Relaxed structures from a DFT study of the coincidence interface of Ru(0001) with Si-terminated 3C-SiC(111)

They can include metastable forms and reference structures, such as a clean host or a free molecule. Learned potentials proposed many of the starting structures, and made any amorphous part.

A periodic cell (C36Ru83Si36), relaxed in r2SCAN with the first 30 atoms held:
155
Lattice="8.1126 4.6838 0 -8.1126 4.6838 0 0 0 25.0647" pbc="T T T"
Ru -1.767 1.611 0.905
Ru -5.817 3.943 0.905
Ru -0.408 3.943 0.905
Ru 5 3.943 0.905
Ru -3.108 3.953 0.905
Ru 2.301 3.953 0.905
Ru -4.471 6.294 0.905
Ru 0.937 6.294 0.905
Ru -0.403 8.637 0.905
Ru 0.943 1.608 0.958
Ru -1.761 6.292 0.958
Ru 3.647 6.292 0.958
Si 0.049 0.054 23.456
Si -2.672 1.611 23.456
Si 2.736 1.611 23.456
Si -5.364 3.159 23.456
Si 0.044 3.159 23.456
Si 5.452 3.159 23.456
Si -2.655 4.737 23.456
Si 2.754 4.737 23.456
Si 0.032 6.295 23.456
C 0.943 1.608 23.93
C -1.761 6.292 23.93
C 3.647 6.292 23.93
C -1.761 3.169 24.106
C 3.647 3.169 24.106
C -4.465 4.73 24.141
C 0.943 4.73 24.141
C 6.352 4.73 24.141
C 0.943 7.853 24.106
Ru -3.106 2.395 2.987
Ru -0.419 2.392 2.989
Ru 2.303 2.395 2.989
Ru -7.168 4.72 2.989
Ru -4.465 4.73 2.994
Ru -1.759 4.72 2.989
Ru 0.944 4.73 2.994
Ru 3.649 4.721 2.987
Ru 6.351 4.731 2.994
Ru -3.123 7.076 2.989
Ru -0.401 7.079 2.989
Ru 2.286 7.075 2.987
Ru -1.763 1.607 5.113
Ru 0.943 1.608 5.129
Ru -5.816 3.949 5.113
Ru -0.407 3.949 5.113
Ru 5 3.95 5.11
Ru -3.114 3.95 5.11
Ru 2.296 3.951 5.113
Ru -4.467 6.29 5.113
Ru -1.761 6.292 5.129
Ru 0.943 6.291 5.11
Ru 3.647 6.292 5.142
Ru -0.41 8.635 5.113
Ru -3.107 2.391 7.253
Ru -0.407 2.391 7.257
Ru 2.297 2.385 7.257
Ru -7.173 4.73 7.257
Ru -4.465 4.729 7.283
Ru -1.76 4.73 7.256
Ru 0.944 4.731 7.283
Ru 3.647 4.724 7.253
Ru 6.351 4.731 7.283
Ru -3.113 7.071 7.256
Ru -0.409 7.073 7.256
Ru 2.29 7.076 7.253
Ru -1.756 1.615 9.406
Ru 0.943 1.608 9.411
Ru -3.112 3.941 9.399
Ru 2.299 3.941 9.406
Ru -5.827 3.95 9.406
Ru -0.414 3.958 9.412
Ru 4.992 3.953 9.399
Ru -4.456 6.292 9.412
Ru -1.761 6.292 9.416
Ru 0.95 6.297 9.399
Ru 3.647 6.292 9.394
Ru -0.413 8.625 9.412
Ru -3.142 2.362 11.498
Ru -0.388 2.404 11.518
Ru 2.299 2.362 11.518
Ru -7.194 4.74 11.518
Ru -4.465 4.711 11.525
Ru -1.759 4.737 11.525
Ru 0.96 4.74 11.525
Ru 6.334 4.74 11.525
Ru 3.639 4.768 11.498
Ru -3.108 7.067 11.525
Ru -0.416 7.071 11.525
Ru 2.333 7.06 11.498
Ru -1.831 1.619 13.573
Ru -5.792 3.883 13.573
Ru -0.379 3.925 13.589
Ru 4.999 3.922 13.584
Ru -3.089 3.963 13.584
Ru 2.34 4.005 13.573
Ru -4.501 6.278 13.589
Ru 0.92 6.306 13.584
Ru -0.403 8.672 13.589
Ru 0.943 1.608 13.701
Ru -1.761 6.292 13.69
Si -2.633 1.611 15.873
Si -5.384 3.193 15.873
Si 0.019 3.221 15.9
Si 5.424 3.22 15.894
Si -8.104 4.684 15.9
Si -2.693 4.682 15.894
Si 2.734 4.703 15.873
Si -5.31 6.285 15.9
Si 0.099 6.289 15.894
C 0.943 1.608 16.435
C -1.761 6.292 16.432
C 3.647 6.292 16.46
C -1.759 3.168 16.585
C 3.646 3.168 16.585
C -4.467 4.724 16.59
C 0.95 4.732 16.59
C 6.347 4.735 16.59
C 0.943 7.855 16.585
Si 0.943 1.608 18.395
Si -1.762 3.169 18.449
Si 3.648 3.17 18.449
Si -1.761 6.292 18.394
Si 3.647 6.292 18.387
Si 0.944 7.852 18.449
Si -4.464 4.727 18.451
Si 0.945 4.733 18.451
Si 6.348 4.731 18.451
C -0.846 1.608 19.049
C 1.839 3.157 19.049
C -6.275 4.741 19.049
C -0.866 4.742 19.049
C -3.55 6.291 19.049
C -0.867 7.841 19.049
C -3.568 3.157 19.055
C 4.541 4.74 19.055
C 1.857 6.294 19.055
Si -0.85 1.608 20.939
Si -3.567 3.161 20.94
Si 1.84 3.161 20.939
Si -6.273 4.738 20.939
Si -0.865 4.739 20.94
Si 4.543 4.737 20.94
Si -3.553 6.292 20.94
Si 1.853 6.293 20.94
Si -0.865 7.844 20.94
C 0.03 0.031 21.557
C -2.643 1.605 21.558
C 2.765 1.606 21.557
C -5.374 3.187 21.558
C 0.034 3.187 21.557
C 5.443 3.186 21.559
C -2.674 4.715 21.559
C 2.734 4.715 21.558
C 0.06 6.289 21.559

A periodic cell (C36Ru83Si36), relaxed in r2SCAN with the first 30 atoms held:
155
Lattice="8.1126 4.6838 0 -8.1126 4.6838 0 0 0 25.0647" pbc="T T T"
Ru -1.767 1.611 0.905
Ru -5.817 3.943 0.905
Ru -0.408 3.943 0.905
Ru 5 3.943 0.905
Ru -3.108 3.953 0.905
Ru 2.301 3.953 0.905
Ru -4.471 6.294 0.905
Ru 0.937 6.294 0.905
Ru -0.404 8.637 0.905
Ru 0.943 1.608 0.958
Ru -1.761 6.291 0.958
Ru 3.647 6.291 0.958
Si 0.049 0.054 23.456
Si -2.673 1.611 23.456
Si 2.736 1.611 23.456
Si -5.364 3.159 23.456
Si 0.044 3.159 23.456
Si 5.452 3.159 23.456
Si -2.655 4.737 23.456
Si 2.754 4.737 23.456
Si 0.032 6.295 23.456
C 0.943 1.608 23.93
C -1.761 6.291 23.93
C 3.647 6.291 23.93
C -1.761 3.169 24.106
C 3.647 3.169 24.106
C -4.465 4.73 24.141
C 0.943 4.73 24.141
C 6.351 4.73 24.141
C 0.943 7.853 24.106
Ru -3.107 2.397 2.99
Ru -0.422 2.393 2.996
Ru 2.302 2.399 2.995
Ru -7.171 4.719 2.992
Ru -4.468 4.73 2.993
Ru -1.764 4.719 2.995
Ru 0.942 4.732 2.992
Ru 3.646 4.72 2.99
Ru 6.35 4.731 2.998
Ru -3.127 7.077 2.996
Ru -0.402 7.08 2.992
Ru 2.281 7.078 2.998
Ru -1.768 1.61 5.122
Ru 0.937 1.61 5.137
Ru -5.824 3.954 5.124
Ru -3.121 3.951 5.132
Ru -0.414 3.952 5.12
Ru 2.289 3.956 5.134
Ru 4.993 3.953 5.122
Ru -4.473 6.294 5.12
Ru -1.767 6.295 5.136
Ru 0.934 6.293 5.125
Ru 3.642 6.293 5.137
Ru -0.414 8.635 5.133
Ru -3.122 2.387 7.27
Ru -0.421 2.394 7.264
Ru 2.291 2.395 7.271
Ru -7.176 4.731 7.274
Ru -4.478 4.734 7.283
Ru -1.772 4.729 7.269
Ru 0.933 4.738 7.287
Ru 3.641 4.736 7.274
Ru 6.343 4.733 7.295
Ru -3.123 7.08 7.265
Ru -0.411 7.071 7.275
Ru 2.286 7.077 7.279
Ru -1.766 1.618 9.419
Ru 0.933 1.621 9.414
Ru -5.835 3.92 9.412
Ru -3.126 3.936 9.424
Ru -0.431 3.954 9.414
Ru 2.291 3.957 9.434
Ru 4.978 3.956 9.423
Ru -4.472 6.307 9.41
Ru -1.778 6.292 9.419
Ru 0.969 6.316 9.418
Ru 3.598 6.318 9.415
Ru -0.408 8.623 9.421
Ru -3.168 2.37 11.538
Ru -0.409 2.389 11.532
Ru 2.286 2.364 11.537
Ru -7.189 4.731 11.533
Ru -4.474 4.714 11.508
Ru -1.766 4.741 11.534
Ru 0.936 4.732 11.53
Ru 6.346 4.729 11.51
Ru -3.114 7.071 11.528
Ru -0.411 7.067 11.534
Ru 3.612 4.787 11.556
Ru -5.783 3.746 13.455
Ru 1.018 6.333 13.548
Ru -1.786 1.595 13.572
Ru -0.378 3.898 13.584
Ru 5.02 3.91 13.576
Ru -3.101 3.977 13.569
Ru 2.301 3.958 13.575
Ru -4.483 6.26 13.579
Ru -0.405 8.666 13.568
Ru 0.955 1.58 13.726
Ru -1.755 6.273 13.72
Ru 3.684 6.246 13.918
Si 0.106 6.279 15.837
Si -2.596 1.608 15.888
Si -5.387 3.242 15.855
Si 0.02 3.216 15.881
Si 5.431 3.219 15.876
Si -8.104 4.685 15.871
Si -2.693 4.682 15.869
Si 2.716 4.675 15.884
Si -5.302 6.297 15.879
C 0.948 1.607 16.422
C -1.751 6.29 16.408
C 3.647 6.3 16.419
C 0.948 7.85 16.548
C -1.757 3.172 16.579
C 3.655 3.171 16.581
C -4.463 4.735 16.578
C 0.943 4.734 16.577
C 6.354 4.73 16.586
Si 0.947 1.606 18.382
Si -1.758 3.169 18.442
Si 3.651 3.17 18.443
Si -4.462 4.73 18.438
Si 0.944 4.732 18.439
Si 6.355 4.731 18.445
Si -1.754 6.29 18.376
Si 3.65 6.293 18.382
Si 0.947 7.85 18.424
C -0.842 1.609 19.042
C -3.568 3.156 19.039
C 1.84 3.157 19.039
C -6.274 4.738 19.035
C -0.864 4.742 19.04
C 4.543 4.744 19.041
C -3.544 6.291 19.037
C 1.861 6.293 19.035
C -0.86 7.839 19.035
Si -0.847 1.608 20.935
Si -3.567 3.16 20.934
Si 1.841 3.16 20.934
Si -6.272 4.737 20.932
Si -0.863 4.739 20.935
Si 4.545 4.74 20.935
Si -3.551 6.292 20.933
Si 1.856 6.293 20.933
Si -0.861 7.844 20.932
C 2.766 1.605 21.549
C 5.445 3.187 21.55
C 0.032 0.031 21.551
C -2.642 1.606 21.552
C -5.372 3.186 21.551
C 0.036 3.187 21.552
C -2.672 4.715 21.552
C 2.736 4.716 21.551
C 0.062 6.289 21.551

A periodic cell (C36Ru85Si36), relaxed in r2SCAN with the first 30 atoms held:
157
Lattice="8.1126 4.6838 0 -8.1126 4.6838 0 0 0 25.0647" pbc="T T T"
Ru -1.767 1.611 0.905
Ru -5.817 3.943 0.905
Ru -0.408 3.943 0.905
Ru 5 3.943 0.905
Ru -3.108 3.953 0.905
Ru 2.301 3.953 0.905
Ru -4.471 6.294 0.905
Ru 0.937 6.294 0.905
Ru -0.404 8.637 0.905
Ru 0.943 1.608 0.958
Ru -1.761 6.291 0.958
Ru 3.647 6.291 0.958
Si 0.049 0.054 23.456
Si -2.673 1.611 23.456
Si 2.736 1.611 23.456
Si -5.364 3.159 23.456
Si 0.044 3.159 23.456
Si 5.452 3.159 23.456
Si -2.655 4.737 23.456
Si 2.754 4.737 23.456
Si 0.032 6.295 23.456
C 0.943 1.608 23.93
C -1.761 6.291 23.93
C 3.647 6.291 23.93
C -1.761 3.169 24.106
C 3.647 3.169 24.106
C -4.465 4.73 24.141
C 0.943 4.73 24.141
C 6.351 4.73 24.141
C 0.943 7.853 24.106
Ru -3.098 2.383 2.978
Ru -0.413 2.381 2.98
Ru 2.311 2.382 2.98
Ru -7.161 4.708 2.98
Ru -4.459 4.719 2.984
Ru -1.753 4.708 2.978
Ru 0.951 4.718 2.983
Ru 3.655 4.708 2.979
Ru 6.359 4.719 2.982
Ru -3.117 7.066 2.979
Ru -0.393 7.067 2.98
Ru 2.291 7.065 2.98
Ru -1.746 1.583 5.098
Ru 0.958 1.582 5.112
Ru -5.803 3.925 5.101
Ru -3.097 3.926 5.092
Ru -0.395 3.926 5.094
Ru 2.311 3.926 5.098
Ru 5.014 3.925 5.092
Ru -4.45 6.267 5.098
Ru -1.746 6.266 5.11
Ru 0.958 6.267 5.093
Ru 3.663 6.266 5.107
Ru -0.395 8.61 5.097
Ru -3.085 2.349 7.221
Ru -0.392 2.355 7.235
Ru 2.325 2.351 7.233
Ru -7.148 4.686 7.232
Ru -4.441 4.692 7.239
Ru -1.74 4.691 7.233
Ru 0.968 4.688 7.237
Ru 3.672 4.685 7.233
Ru 6.376 4.69 7.239
Ru -3.089 7.038 7.234
Ru -0.384 7.032 7.23
Ru 2.316 7.032 7.23
Ru -1.735 1.547 9.366
Ru 0.972 1.561 9.363
Ru -5.783 3.892 9.361
Ru -3.071 3.888 9.361
Ru -0.386 3.91 9.368
Ru 2.332 3.899 9.372
Ru 5.035 3.897 9.376
Ru -4.42 6.245 9.361
Ru -1.729 6.247 9.382
Ru 0.964 6.236 9.357
Ru 3.69 6.232 9.362
Ru -0.388 8.57 9.372
Ru -0.407 2.351 11.436
Ru -4.397 4.663 11.446
Ru 2.336 6.954 11.431
Ru -3.088 2.316 11.473
Ru 2.35 2.336 11.452
Ru -7.134 4.655 11.45
Ru -1.735 4.684 11.499
Ru 0.986 4.671 11.467
Ru 3.691 4.673 11.494
Ru 6.398 4.669 11.516
Ru -3.066 7.014 11.499
Ru -0.366 7 11.517
Ru 0.965 1.619 13.434
Ru -5.667 3.774 13.436
Ru -0.345 3.86 13.534
Ru -1.716 1.544 13.634
Ru 5.073 3.843 13.558
Ru -3.062 3.92 13.567
Ru 2.338 3.904 13.638
Ru -4.477 6.197 13.553
Ru 0.955 6.208 13.574
Ru 3.684 6.223 13.625
Ru -0.314 8.596 13.573
Ru -1.724 6.225 13.67
Ru -6.346 4.853 15.415
Si -0.451 0.605 15.616
Si 2.517 2.303 15.605
Si -2.662 1.694 15.9
Si 5.378 3.298 15.91
Si -0.096 3.409 15.91
Si -2.795 4.77 15.889
Si 2.663 4.774 15.904
Si 0.072 6.416 15.886
Si 2.84 7.689 16.061
C -1.813 6.376 16.433
C 0.794 1.862 16.54
C 3.696 6.203 16.547
C -1.851 3.279 16.614
C -4.517 4.611 16.624
C 0.889 4.86 16.622
C 1.066 7.83 16.619
C 3.63 3.286 16.654
C 6.256 4.804 16.66
Si 0.899 1.681 18.427
Si -1.788 6.334 18.396
Si -1.805 3.224 18.474
Si 3.615 3.202 18.49
Si -4.516 4.758 18.456
Si 0.914 4.794 18.478
Si 6.335 4.773 18.493
Si 3.643 6.296 18.484
Si 0.94 7.907 18.453
C -0.885 1.659 19.08
C -3.6 3.189 19.089
C 1.811 3.214 19.08
C -6.312 4.8 19.064
C -0.896 4.787 19.067
C 4.533 4.753 19.108
C -3.579 6.316 19.051
C 1.843 6.333 19.089
C -0.876 7.875 19.051
Si -6.29 4.766 20.947
Si -3.569 6.308 20.943
Si -0.872 7.863 20.943
Si -0.87 1.635 20.957
Si -3.584 3.182 20.963
Si 1.825 3.19 20.957
Si -0.881 4.763 20.951
Si 4.535 4.75 20.975
Si 1.842 6.315 20.963
C 0.016 0.052 21.562
C -2.657 1.623 21.575
C 2.753 1.627 21.562
C -5.389 3.211 21.57
C 0.02 3.209 21.567
C 5.437 3.195 21.566
C -2.687 4.734 21.566
C 2.724 4.735 21.575
C 0.049 6.308 21.566

A periodic cell (C36Ru85Si36), relaxed in r2SCAN with the first 30 atoms held:
157
Lattice="8.1126 4.6838 0 -8.1126 4.6838 0 0 0 25.0647" pbc="T T T"
Ru -1.768 1.61 0.905
Ru -5.817 3.943 0.905
Ru -0.409 3.943 0.905
Ru 4.999 3.943 0.905
Ru -3.108 3.953 0.905
Ru 2.3 3.953 0.905
Ru -4.472 6.294 0.905
Ru 0.936 6.294 0.905
Ru -0.404 8.637 0.905
Ru 0.943 1.607 0.958
Ru -1.762 6.291 0.958
Ru 3.647 6.291 0.958
Si 0.049 0.053 23.456
Si -2.673 1.611 23.456
Si 2.735 1.611 23.456
Si -5.365 3.158 23.456
Si 0.043 3.158 23.456
Si 5.452 3.158 23.456
Si -2.655 4.737 23.456
Si 2.753 4.737 23.456
Si 0.031 6.294 23.456
C 0.943 1.607 23.93
C -1.762 6.291 23.93
C 3.647 6.291 23.93
C -1.762 3.169 24.106
C 3.647 3.169 24.106
C -4.466 4.73 24.141
C 0.943 4.73 24.141
C 6.351 4.73 24.141
C 0.943 7.852 24.106
Ru -3.104 2.394 2.972
Ru -0.422 2.392 2.975
Ru 2.305 2.395 2.974
Ru -7.17 4.719 2.972
Ru -4.466 4.73 2.973
Ru -1.761 4.718 2.974
Ru 0.943 4.73 2.971
Ru 3.65 4.718 2.975
Ru 6.351 4.73 2.973
Ru -3.124 7.077 2.972
Ru -0.4 7.081 2.975
Ru 2.283 7.077 2.974
Ru -1.762 1.606 5.088
Ru 0.94 1.607 5.094
Ru -5.818 3.949 5.081
Ru -3.114 3.949 5.081
Ru -0.408 3.949 5.08
Ru 5 3.95 5.088
Ru 2.294 3.951 5.08
Ru -4.466 6.291 5.081
Ru -1.761 6.294 5.094
Ru 0.941 6.29 5.08
Ru 3.648 6.29 5.094
Ru -0.411 8.634 5.088
Ru -3.107 2.39 7.21
Ru -0.418 2.392 7.217
Ru 2.299 2.39 7.208
Ru -7.172 4.723 7.21
Ru -4.466 4.73 7.212
Ru -1.762 4.726 7.208
Ru 0.943 4.73 7.211
Ru 3.647 4.721 7.217
Ru 6.351 4.73 7.23
Ru -3.119 7.077 7.21
Ru -0.402 7.077 7.217
Ru 2.291 7.075 7.208
Ru 0.941 1.612 9.316
Ru -5.818 3.946 9.335
Ru 2.289 3.942 9.337
Ru -3.111 3.951 9.335
Ru -0.413 3.957 9.337
Ru -4.469 6.293 9.335
Ru -1.757 6.29 9.316
Ru 0.951 6.29 9.337
Ru 3.643 6.288 9.316
Ru -1.759 1.609 9.36
Ru 4.996 3.951 9.36
Ru -0.409 8.63 9.36
Ru -3.151 2.4 11.406
Ru -0.387 2.408 11.448
Ru 2.275 2.374 11.447
Ru -4.466 4.73 11.42
Ru 0.943 4.73 11.43
Ru 3.618 4.739 11.448
Ru -7.141 4.756 11.406
Ru -1.764 4.754 11.447
Ru -3.106 7.033 11.406
Ru -0.403 7.042 11.448
Ru 2.317 7.062 11.447
Ru 6.351 4.73 11.513
Ru -1.807 1.95 13.437
Ru 4.725 3.739 13.437
Ru -0.09 8.501 13.437
Ru 0.906 1.599 13.562
Ru -5.732 3.872 13.559
Ru -0.368 3.945 13.556
Ru 2.278 3.988 13.556
Ru -3.09 4.062 13.559
Ru -4.575 6.255 13.559
Ru -1.751 6.327 13.562
Ru 0.918 6.257 13.556
Ru 3.672 6.264 13.562
Ru 6.351 4.73 14.727
Si -5.381 3.22 15.889
Si 0.029 3.224 15.892
Si -2.7 4.693 15.889
Si 2.704 4.692 15.892
Si -5.316 6.278 15.889
Si 0.095 6.274 15.892
Si -2.692 1.721 16.077
Si -7.959 4.698 16.077
Si -2.747 7.771 16.077
C 0.97 1.633 16.524
C -1.754 6.255 16.524
C 3.611 6.302 16.524
C -1.746 3.202 16.637
C 3.61 3.166 16.637
C -4.466 4.73 16.617
C 0.943 4.73 16.625
C 0.964 7.822 16.637
C 6.351 4.73 16.732
Si 0.951 1.62 18.452
Si -1.756 3.181 18.498
Si 3.633 3.168 18.498
Si -4.466 4.73 18.472
Si 0.943 4.73 18.482
Si 6.351 4.73 18.549
Si -1.756 6.277 18.452
Si 3.632 6.293 18.452
Si 0.95 7.841 18.498
C -0.844 1.616 19.094
C -3.57 3.159 19.079
C 1.836 3.165 19.095
C -6.274 4.739 19.079
C -0.86 4.739 19.095
C 4.533 4.74 19.094
C -3.554 6.291 19.079
C 1.851 6.286 19.095
C -0.861 7.834 19.094
Si -0.849 1.612 20.972
Si -3.569 3.162 20.96
Si 1.839 3.163 20.97
Si -6.272 4.737 20.96
Si -0.863 4.737 20.97
Si 4.539 4.737 20.972
Si -3.556 6.29 20.96
Si 1.852 6.29 20.97
Si -0.862 7.841 20.972
C 0.031 0.032 21.569
C -2.645 1.606 21.569
C 2.764 1.605 21.568
C -5.374 3.186 21.568
C 0.035 3.187 21.574
C 5.442 3.185 21.569
C -2.674 4.715 21.568
C 2.732 4.715 21.574
C 0.06 6.287 21.574

A slab (C36Ru84Si36), relaxed in r2SCAN with the first 30 atoms held:
156
Lattice="8.1126 4.6838 0 -8.1126 4.6838 0 0 0 35.8992" pbc="T T F"
Si 0.049 0.054 14.068
Si -2.673 1.611 14.068
Si 2.736 1.611 14.068
Si -5.364 3.159 14.068
Si 0.044 3.159 14.068
Si 5.452 3.159 14.068
Si -2.655 4.737 14.068
Si 2.754 4.737 14.068
Si 0.032 6.295 14.068
C 0.943 1.608 14.542
C -1.761 6.291 14.542
C 3.647 6.291 14.542
C -1.761 3.169 14.718
C 3.647 3.169 14.718
C 0.943 7.853 14.718
C -4.465 4.73 14.753
C 0.943 4.73 14.753
C 6.351 4.73 14.753
Ru -1.767 1.611 16.581
Ru 0.943 1.608 16.635
Ru -5.817 3.943 16.581
Ru -0.408 3.943 16.581
Ru 5 3.943 16.581
Ru -3.108 3.953 16.581
Ru 2.301 3.953 16.581
Ru -4.471 6.294 16.581
Ru -1.761 6.291 16.635
Ru 0.937 6.294 16.581
Ru 3.647 6.291 16.635
Ru -0.404 8.637 16.581
Si 0.04 0.044 6.192
Si -2.664 4.728 6.192
Si 2.745 4.728 6.192
Si -2.662 1.608 6.803
Si 2.746 1.608 6.803
Si -5.367 3.169 6.804
Si 0.042 3.169 6.804
Si 5.45 3.169 6.804
Si 0.042 6.292 6.803
C 0.94 1.603 7.088
C -1.763 3.173 7.094
C 3.645 3.173 7.094
C -4.461 4.73 7.095
C 0.948 4.73 7.095
C 6.356 4.73 7.095
C -1.764 6.287 7.088
C 3.644 6.287 7.088
C 0.941 7.857 7.094
Si 0.941 1.603 9.035
Si -1.764 3.172 9.042
Si 3.645 3.172 9.042
Si -4.462 4.73 9.043
Si 0.947 4.73 9.043
Si 6.355 4.73 9.043
Si -1.764 6.287 9.035
Si 3.645 6.287 9.035
Si 0.941 7.856 9.042
C -0.855 1.605 9.644
C -3.564 3.167 9.643
C 1.844 3.167 9.643
C -6.273 4.733 9.644
C -0.865 4.733 9.644
C 4.543 4.733 9.644
C -3.559 6.289 9.644
C 1.849 6.289 9.644
C -0.86 7.851 9.643
Si -0.855 1.605 11.554
Si -3.565 3.167 11.553
Si 1.844 3.167 11.553
Si -6.273 4.733 11.554
Si -0.865 4.733 11.554
Si 4.543 4.733 11.554
Si -3.559 6.289 11.554
Si 1.849 6.289 11.554
Si -0.86 7.851 11.553
C 0.032 0.034 12.157
C -2.648 1.605 12.151
C 2.761 1.605 12.151
C -5.373 3.183 12.151
C 0.036 3.183 12.151
C 5.444 3.183 12.151
C -2.672 4.718 12.157
C 2.736 4.718 12.157
C 0.056 6.289 12.151
Ru -3.103 2.395 18.666
Ru -0.42 2.393 18.666
Ru 2.305 2.395 18.666
Ru -7.168 4.718 18.666
Ru -4.465 4.73 18.665
Ru -1.76 4.718 18.666
Ru 0.943 4.73 18.665
Ru 3.648 4.718 18.666
Ru 6.351 4.73 18.665
Ru -3.124 7.077 18.666
Ru -0.399 7.079 18.666
Ru 2.284 7.077 18.666
Ru -1.761 1.608 20.791
Ru 0.943 1.608 20.804
Ru -3.113 3.949 20.791
Ru 2.295 3.949 20.791
Ru -5.818 3.95 20.791
Ru -0.41 3.95 20.791
Ru 4.998 3.95 20.791
Ru -4.465 6.292 20.791
Ru -1.761 6.292 20.804
Ru 0.944 6.292 20.791
Ru 3.647 6.292 20.804
Ru -0.409 8.633 20.791
Ru -3.11 2.39 22.937
Ru -0.412 2.39 22.937
Ru 2.298 2.39 22.937
Ru -7.17 4.727 22.937
Ru -4.466 4.73 22.942
Ru -1.762 4.727 22.937
Ru 0.943 4.73 22.942
Ru 3.647 4.727 22.937
Ru 6.351 4.73 22.942
Ru -3.116 7.074 22.937
Ru -0.406 7.074 22.937
Ru 2.292 7.074 22.937
Ru -1.762 1.609 25.079
Ru 0.943 1.608 25.078
Ru -5.818 3.949 25.079
Ru -3.113 3.95 25.079
Ru -0.41 3.949 25.079
Ru 2.296 3.95 25.079
Ru 4.999 3.949 25.079
Ru -4.466 6.292 25.079
Ru -1.761 6.292 25.078
Ru 0.943 6.292 25.079
Ru 3.647 6.292 25.078
Ru -0.409 8.633 25.079
Ru -3.113 2.389 27.214
Ru -0.41 2.389 27.214
Ru 2.296 2.389 27.214
Ru -7.17 4.73 27.214
Ru -4.466 4.73 27.216
Ru -1.762 4.73 27.214
Ru 0.943 4.73 27.216
Ru 3.647 4.73 27.214
Ru 6.351 4.73 27.216
Ru -3.114 7.073 27.214
Ru -0.408 7.073 27.214
Ru 2.294 7.073 27.214
Ru -1.761 1.61 29.263
Ru 0.943 1.608 29.263
Ru -5.819 3.95 29.263
Ru -3.112 3.949 29.263
Ru -0.411 3.95 29.263
Ru 2.296 3.949 29.263
Ru 4.997 3.95 29.263
Ru -4.465 6.293 29.263
Ru -1.761 6.292 29.263
Ru 0.943 6.293 29.263
Ru 3.647 6.292 29.263
Ru -0.408 8.632 29.263
